Relaxed structures from a DFT study of HBr adsorbed on amorphous Al2O3 with 7.2 OH per nm²

They can include metastable forms and reference structures, such as a clean host or a free molecule. Learned potentials proposed many of the starting structures, and made any amorphous part.

A slab (Al36BrH15O61), relaxed in r2SCAN+rVV10 with the first 52 atoms held:
113
Lattice="10.3634 0 0 -0.0736 10.699 0 0 0 29" pbc="T T F"
H 0.559 4.656 5
H 9.607 0.713 5.199
H 5.632 10.403 5.731
O 0.467 5.129 5.829
O 9.748 10.666 5.761
H 9.216 6.821 6.071
O 5.081 10.394 6.52
H 5.85 3.325 6.611
H 1.074 0.032 6.696
O 8.667 6.339 6.703
O 9.895 2.857 6.856
O 7.309 9.059 6.923
O 7.394 1.112 7.008
O 5.21 2.731 7.013
O 2.407 3.369 7.13
Al 9.449 4.684 7.081
Al 1.776 5.05 7.104
O 2.843 6.349 7.106
Al 8.641 10.293 7.097
O 1.708 0.529 7.281
Al 1.059 2.227 7.485
Al 5.694 1.061 7.626
O 7.882 4.029 7.639
O 9.609 8.793 7.656
Al 8.473 2.212 7.85
Al 5.698 9.097 7.78
Al 8.071 7.673 7.858
O 3.776 9.044 8.201
Al 3.864 3.176 8.336
O 0.419 4.942 8.326
O 9.387 0.712 8.424
Al 3.141 7.388 8.432
O 4.031 1.361 8.509
O 6.329 7.542 8.528
Al 2.936 10.63 8.5
O 5.972 10.427 8.972
Al 6.879 4.149 9.114
O 0.801 2.328 9.245
O 5.134 4.168 9.174
Al 10.305 8.272 9.16
O 1.593 7.613 9.329
O 9.011 7.104 9.36
O 7.605 2.534 9.503
O 2.728 4.054 9.619
Al 0.226 0.58 9.739
O 4.096 6.629 9.674
Al 0.954 4.024 9.782
O 1.936 10.629 9.955
O 7.274 5.504 10.122
Al 5.875 6.843 10.183
O 9.971 9.604 10.252
Al 4.009 4.947 10.604
Al 8.888 5.931 10.695
Al 5.936 10.139 10.667
O 10.054 4.546 10.956
Al 8.07 1.815 11.062
Al 1.973 7.275 11.098
O 9.805 1.367 11.202
O 6.365 8.417 11.162
O 7.118 0.444 11.499
O 2.458 5.649 11.562
O 5.231 5.962 11.617
O 4.415 10.503 11.567
O 0.242 7.445 11.685
Al 2.533 10.362 11.685
O 4.518 3.558 11.773
Al 10.048 9.144 11.905
O 2.721 8.523 12.102
O 7.63 3.083 12.182
O 2.312 1.401 12.319
O 8.609 5.94 12.506
O 0.865 10.212 12.531
Al 0.427 1.206 12.703
Al 3.477 2.585 12.81
Al 6.012 3.269 12.797
Al 9.694 4.362 12.808
Al 7.029 8.458 12.825
O 8.774 8.664 13.01
Al 5.123 0.138 13.208
Al 2.261 5.351 13.309
Al 5.116 6.105 13.322
O 0.296 2.901 13.376
O 5.016 1.864 13.488
O 0.544 5.514 13.532
Al 9.949 7.036 13.463
H 1.263 3.25 13.685
O 6.5 9.93 13.705
O 2.589 3.721 13.773
O 6.482 7.114 13.8
O 9.407 0.889 13.883
O 6.042 4.677 13.904
O 3.489 6.545 13.865
Al 2.777 8.286 14.014
O 3.72 9.951 14.046
Al 7.624 5.596 14.07
O 0.926 8.03 14.222
O 8.674 4.152 14.329
Al 7.966 0.076 14.384
Al 9.123 2.503 14.801
O 8.834 6.708 14.947
O 7.433 1.679 15.011
H 3.744 10.113 15.011
H 0.931 8.055 15.194
H 8.486 7.499 15.373
H 6.778 1.737 15.721
O 2.743 8.361 15.784
O 8.194 9.788 15.921
O 9.924 2.229 16.288
H 3.495 8.47 16.368
H 7.252 9.883 16.427
H 8.867 10.186 16.495
H 10.273 2.911 16.859
Br 5.465 10.428 16.905

A slab (Al36BrH15O61), relaxed in r2SCAN+rVV10 with the first 52 atoms held:
113
Lattice="10.3634 0 0 -0.0736 10.699 0 0 0 29" pbc="T T F"
H 0.559 4.656 5
H 9.607 0.713 5.199
H 5.632 10.403 5.731
O 0.467 5.129 5.829
O 9.748 10.666 5.761
H 9.216 6.821 6.071
O 5.081 10.394 6.52
H 5.85 3.325 6.611
H 1.074 0.032 6.696
O 8.667 6.339 6.703
O 9.895 2.857 6.856
O 7.309 9.059 6.923
O 7.394 1.112 7.008
O 5.21 2.731 7.013
O 2.407 3.369 7.13
Al 9.449 4.684 7.081
Al 1.776 5.05 7.104
O 2.843 6.349 7.106
Al 8.641 10.293 7.097
O 1.708 0.529 7.281
Al 1.059 2.227 7.485
Al 5.694 1.061 7.626
O 7.882 4.029 7.639
O 9.609 8.793 7.656
Al 8.473 2.212 7.85
Al 5.698 9.097 7.78
Al 8.071 7.673 7.858
O 3.776 9.044 8.201
Al 3.864 3.176 8.336
O 0.419 4.942 8.326
O 9.387 0.712 8.424
Al 3.141 7.388 8.432
O 4.031 1.361 8.509
O 6.329 7.542 8.528
Al 2.936 10.63 8.5
O 5.972 10.427 8.972
Al 6.879 4.149 9.114
O 0.801 2.328 9.245
O 5.134 4.168 9.174
Al 10.305 8.272 9.16
O 1.593 7.613 9.329
O 9.011 7.104 9.36
O 7.605 2.534 9.503
O 2.728 4.054 9.619
Al 0.226 0.58 9.739
O 4.096 6.629 9.674
Al 0.954 4.024 9.782
O 1.936 10.629 9.955
O 7.274 5.504 10.122
Al 5.875 6.843 10.183
O 9.971 9.604 10.252
Al 4.009 4.947 10.604
Al 5.888 10.127 10.641
Al 8.893 5.935 10.688
O 10.009 4.52 10.901
Al 8.031 1.808 11.074
Al 2.01 7.222 11.093
O 9.745 1.302 11.214
O 6.37 8.459 11.203
O 4.397 10.567 11.499
O 6.886 0.57 11.578
O 5.258 5.949 11.603
O 0.269 7.384 11.629
O 4.56 3.536 11.723
O 2.505 5.624 11.675
Al 2.561 10.385 11.677
Al 10.122 9.088 11.888
O 2.737 8.548 12.023
O 7.707 3.147 12.164
O 2.312 1.424 12.335
O 8.571 5.902 12.492
O 0.888 10.201 12.551
Al 0.376 1.16 12.724
Al 3.578 2.516 12.743
Al 9.549 4.287 12.736
Al 6.062 3.355 12.76
Al 7.097 8.502 12.877
O 8.844 8.583 12.944
Al 5.4 0.23 13.041
O 0.27 2.89 13.232
Al 5.163 6.164 13.301
O 0.482 5.401 13.423
Al 9.957 6.961 13.416
O 5.131 1.917 13.479
Al 2.225 5.485 13.526
H 1.08 3.258 13.627
O 2.813 3.749 13.819
O 3.576 6.667 13.824
O 6.522 7.147 13.808
O 6.67 9.994 13.793
O 9.384 0.93 13.947
O 6.05 4.719 13.897
Al 2.886 8.371 13.903
O 3.936 10.007 13.89
Al 7.648 5.625 14.119
O 1.048 7.885 14.115
O 8.616 4.095 14.35
Al 8.073 10.627 14.712
H 2.831 3.736 14.809
Al 9.15 2.504 14.93
O 8.888 6.71 14.924
H 3.917 10.04 14.868
H 0.999 7.961 15.081
H 8.627 7.561 15.336
O 7.652 1.513 15.488
O 2.963 8.68 15.652
O 8.514 9.356 15.796
O 10.3 2.507 16.184
Br 2.08 5.294 16.215
H 2.987 7.918 16.238
H 7.106 1.678 16.257
H 0.394 3.312 16.45
H 9.091 9.54 16.539

A slab (Al36BrH15O61), relaxed in r2SCAN+rVV10 with the first 52 atoms held:
113
Lattice="10.3634 0 0 -0.0736 10.699 0 0 0 29" pbc="T T F"
H 0.559 4.656 5
H 9.607 0.713 5.199
H 5.632 10.403 5.731
O 0.467 5.129 5.829
O 9.748 10.666 5.761
H 9.216 6.821 6.071
O 5.081 10.394 6.52
H 5.85 3.325 6.611
H 1.074 0.032 6.696
O 8.667 6.339 6.703
O 9.895 2.857 6.856
O 7.309 9.059 6.923
O 7.394 1.112 7.008
O 5.21 2.731 7.013
O 2.407 3.369 7.13
Al 9.449 4.684 7.081
Al 1.776 5.05 7.104
O 2.843 6.349 7.106
Al 8.641 10.293 7.097
O 1.708 0.529 7.281
Al 1.059 2.227 7.485
Al 5.694 1.061 7.626
O 7.882 4.029 7.639
O 9.609 8.793 7.656
Al 8.473 2.212 7.85
Al 5.698 9.097 7.78
Al 8.071 7.673 7.858
O 3.776 9.044 8.201
Al 3.864 3.176 8.336
O 0.419 4.942 8.326
O 9.387 0.712 8.424
Al 3.141 7.388 8.432
O 4.031 1.361 8.509
O 6.329 7.542 8.528
Al 2.936 10.63 8.5
O 5.972 10.427 8.972
Al 6.879 4.149 9.114
O 0.801 2.328 9.245
O 5.134 4.168 9.174
Al 10.305 8.272 9.16
O 1.593 7.613 9.329
O 9.011 7.104 9.36
O 7.605 2.534 9.503
O 2.728 4.054 9.619
Al 0.226 0.58 9.739
O 4.096 6.629 9.674
Al 0.954 4.024 9.782
O 1.936 10.629 9.955
O 7.274 5.504 10.122
Al 5.875 6.843 10.183
O 9.971 9.604 10.252
Al 4.009 4.947 10.604
Al 5.915 10.125 10.64
Al 8.89 5.938 10.698
O 10.038 4.545 10.942
Al 8.033 1.814 11.079
Al 1.988 7.268 11.075
O 9.752 1.324 11.217
O 6.373 8.438 11.181
O 4.405 10.536 11.468
O 6.935 0.543 11.563
O 2.462 5.636 11.577
O 5.228 5.968 11.62
O 0.266 7.411 11.671
Al 2.565 10.399 11.726
O 4.503 3.574 11.763
Al 10.095 9.12 11.9
O 2.734 8.522 12.057
O 7.671 3.156 12.155
O 2.276 1.474 12.279
O 8.59 5.924 12.512
O 0.873 10.222 12.558
Al 0.368 1.187 12.739
Al 3.529 2.533 12.795
Al 6.033 3.346 12.757
Al 9.57 4.322 12.784
Al 7.053 8.488 12.86
Al 5.29 0.209 13.048
O 8.802 8.617 12.952
O 0.26 2.913 13.29
Al 2.231 5.441 13.314
Al 5.114 6.143 13.324
O 5.108 1.908 13.436
O 0.515 5.46 13.533
Al 9.941 7.015 13.461
H 1.067 3.248 13.715
O 2.785 3.825 13.847
O 6.476 7.138 13.805
O 6.547 9.954 13.764
O 3.665 10.134 13.793
O 9.326 0.95 13.935
O 6.024 4.711 13.907
O 3.482 6.589 13.871
Al 2.835 8.379 13.947
Al 7.617 5.633 14.117
O 0.978 8.004 14.18
O 8.594 4.119 14.346
H 3.412 10.576 14.639
Al 7.97 10.643 14.639
H 2.744 3.386 14.773
Al 9.011 2.496 14.948
O 8.841 6.739 14.938
H 0.838 8.299 15.09
O 7.449 1.533 15.318
H 8.563 7.588 15.346
O 3.061 8.621 15.666
O 8.437 9.401 15.754
Br 2.72 1.685 15.881
H 6.763 1.712 15.964
H 3.046 7.884 16.274
O 9.885 2.547 16.396
H 0.435 2.264 16.492
H 8.845 9.648 16.585

A slab (Al36BrH15O61), relaxed in r2SCAN+rVV10 with the first 52 atoms held:
113
Lattice="10.3634 0 0 -0.0736 10.699 0 0 0 29" pbc="T T F"
H 0.559 4.656 5
H 9.607 0.713 5.199
H 5.632 10.403 5.731
O 0.467 5.129 5.829
O 9.748 10.666 5.761
H 9.216 6.821 6.071
O 5.081 10.394 6.52
H 5.85 3.325 6.611
H 1.074 0.032 6.696
O 8.667 6.339 6.703
O 9.895 2.857 6.856
O 7.309 9.059 6.923
O 7.394 1.112 7.008
O 5.21 2.731 7.013
O 2.407 3.369 7.13
Al 9.449 4.684 7.081
Al 1.776 5.05 7.104
O 2.843 6.349 7.106
Al 8.641 10.293 7.097
O 1.708 0.529 7.281
Al 1.059 2.227 7.485
Al 5.694 1.061 7.626
O 7.882 4.029 7.639
O 9.609 8.793 7.656
Al 8.473 2.212 7.85
Al 5.698 9.097 7.78
Al 8.071 7.673 7.858
O 3.776 9.044 8.201
Al 3.864 3.176 8.336
O 0.419 4.942 8.326
O 9.387 0.712 8.424
Al 3.141 7.388 8.432
O 4.031 1.361 8.509
O 6.329 7.542 8.528
Al 2.936 10.63 8.5
O 5.972 10.427 8.972
Al 6.879 4.149 9.114
O 0.801 2.328 9.245
O 5.134 4.168 9.174
Al 10.305 8.272 9.16
O 1.593 7.613 9.329
O 9.011 7.104 9.36
O 7.605 2.534 9.503
O 2.728 4.054 9.619
Al 0.226 0.58 9.739
O 4.096 6.629 9.674
Al 0.954 4.024 9.782
O 1.936 10.629 9.955
O 7.274 5.504 10.122
Al 5.875 6.843 10.183
O 9.971 9.604 10.252
Al 4.009 4.947 10.604
Al 5.906 10.123 10.648
Al 8.887 5.934 10.704
O 10.068 4.562 10.964
Al 8.02 1.817 11.092
Al 1.98 7.258 11.071
O 9.754 1.331 11.216
O 6.378 8.442 11.192
O 4.401 10.52 11.518
O 6.934 0.523 11.574
O 2.475 5.647 11.568
O 5.23 5.971 11.617
O 0.28 7.445 11.682
Al 2.552 10.407 11.695
O 4.508 3.569 11.774
Al 10.087 9.139 11.892
O 2.753 8.524 12.028
O 7.598 3.115 12.17
O 2.303 1.434 12.318
O 8.627 5.953 12.512
O 0.876 10.226 12.544
Al 0.389 1.214 12.735
Al 3.477 2.599 12.832
Al 5.999 3.323 12.795
Al 9.708 4.399 12.83
Al 7.067 8.515 12.872
O 8.819 8.643 12.972
Al 5.288 0.218 13.08
O 0.316 2.937 13.339
Al 2.274 5.348 13.307
Al 5.136 6.134 13.317
O 5.037 1.898 13.504
Al 9.973 7.082 13.494
O 0.57 5.564 13.556
H 1.237 3.252 13.696
O 2.648 3.755 13.815
O 6.482 7.152 13.798
O 6.559 9.979 13.801
O 9.357 0.963 13.92
O 6.043 4.718 13.92
O 3.491 6.586 13.863
Al 2.844 8.325 13.852
O 3.7 10.018 13.913
Al 7.645 5.642 14.088
O 1.031 8.097 14.245
O 8.649 4.158 14.313
H 3.315 10.496 14.683
Al 7.995 10.693 14.653
H 0.77 8.836 14.832
Al 9.122 2.543 14.885
O 8.846 6.767 14.939
O 7.522 1.604 15.318
H 8.56 7.604 15.362
O 3.283 8.277 15.766
O 8.463 9.465 15.781
H 6.973 1.784 16.081
Br 1.632 0.012 16.2
H 3.047 7.444 16.191
H 2.796 9.017 16.24
O 10.009 2.724 16.324
H 9.196 9.681 16.368
H 0.269 2.061 16.625

A slab (Al36BrH15O61), relaxed in r2SCAN+rVV10 with the first 52 atoms held:
113
Lattice="10.3634 0 0 -0.0736 10.699 0 0 0 29" pbc="T T F"
H 0.559 4.656 5
H 9.607 0.713 5.199
H 5.632 10.403 5.731
O 0.467 5.129 5.829
O 9.748 10.666 5.761
H 9.216 6.821 6.071
O 5.081 10.394 6.52
H 5.85 3.325 6.611
H 1.074 0.032 6.696
O 8.667 6.339 6.703
O 9.895 2.857 6.856
O 7.309 9.059 6.923
O 7.394 1.112 7.008
O 5.21 2.731 7.013
O 2.407 3.369 7.13
Al 9.449 4.684 7.081
Al 1.776 5.05 7.104
O 2.843 6.349 7.106
Al 8.641 10.293 7.097
O 1.708 0.529 7.281
Al 1.059 2.227 7.485
Al 5.694 1.061 7.626
O 7.882 4.029 7.639
O 9.609 8.793 7.656
Al 8.473 2.212 7.85
Al 5.698 9.097 7.78
Al 8.071 7.673 7.858
O 3.776 9.044 8.201
Al 3.864 3.176 8.336
O 0.419 4.942 8.326
O 9.387 0.712 8.424
Al 3.141 7.388 8.432
O 4.031 1.361 8.509
O 6.329 7.542 8.528
Al 2.936 10.63 8.5
O 5.972 10.427 8.972
Al 6.879 4.149 9.114
O 0.801 2.328 9.245
O 5.134 4.168 9.174
Al 10.305 8.272 9.16
O 1.593 7.613 9.329
O 9.011 7.104 9.36
O 7.605 2.534 9.503
O 2.728 4.054 9.619
Al 0.226 0.58 9.739
O 4.096 6.629 9.674
Al 0.954 4.024 9.782
O 1.936 10.629 9.955
O 7.274 5.504 10.122
Al 5.875 6.843 10.183
O 9.971 9.604 10.252
Al 4.009 4.947 10.604
Al 5.893 10.116 10.632
Al 8.892 5.937 10.7
O 10.082 4.588 10.963
Al 8.014 1.802 11.091
Al 1.994 7.285 11.086
O 9.727 1.298 11.199
O 6.365 8.44 11.175
O 4.392 10.558 11.455
O 6.901 0.525 11.58
O 2.471 5.647 11.583
O 5.234 5.967 11.619
O 0.291 7.465 11.705
Al 2.564 10.421 11.717
O 4.486 3.584 11.775
Al 10.103 9.175 11.909
O 2.762 8.536 12.056
O 2.266 1.518 12.246
O 7.606 3.059 12.24
O 8.641 5.962 12.512
O 0.904 10.266 12.533
Al 0.399 1.256 12.71
Al 3.496 2.563 12.805
Al 5.989 3.358 12.784
Al 9.745 4.419 12.839
Al 7.057 8.516 12.844
Al 5.311 0.243 13.015
O 8.805 8.663 12.963
O 0.069 2.888 13.315
Al 2.27 5.432 13.32
Al 5.123 6.163 13.321
O 5.063 1.921 13.479
Al 9.967 7.097 13.48
O 0.576 5.561 13.605
O 6.491 7.159 13.783
O 6.53 9.959 13.774
O 3.674 10.167 13.784
O 9.4 0.794 13.943
O 2.844 3.848 13.882
O 6.033 4.737 13.915
O 3.497 6.61 13.873
Al 2.854 8.404 13.935
Al 7.635 5.679 14.083
O 0.991 8.103 14.204
O 8.626 4.228 14.377
Al 9.04 2.504 14.502
H 3.435 10.567 14.646
Al 7.969 10.622 14.632
H 2.503 3.397 14.702
O 8.847 6.801 14.944
H 0.856 8.434 15.1
O 7.521 1.603 15.168
H 8.544 7.645 15.344
H 6.71 1.925 15.565
O 3.129 8.642 15.657
O 8.33 9.42 15.829
Br 2.435 1.628 15.962
H 0.507 2.234 16.165
O 9.934 2.626 16.16
H 3.143 7.885 16.24
H 10.029 3.557 16.399
H 8.821 9.653 16.617
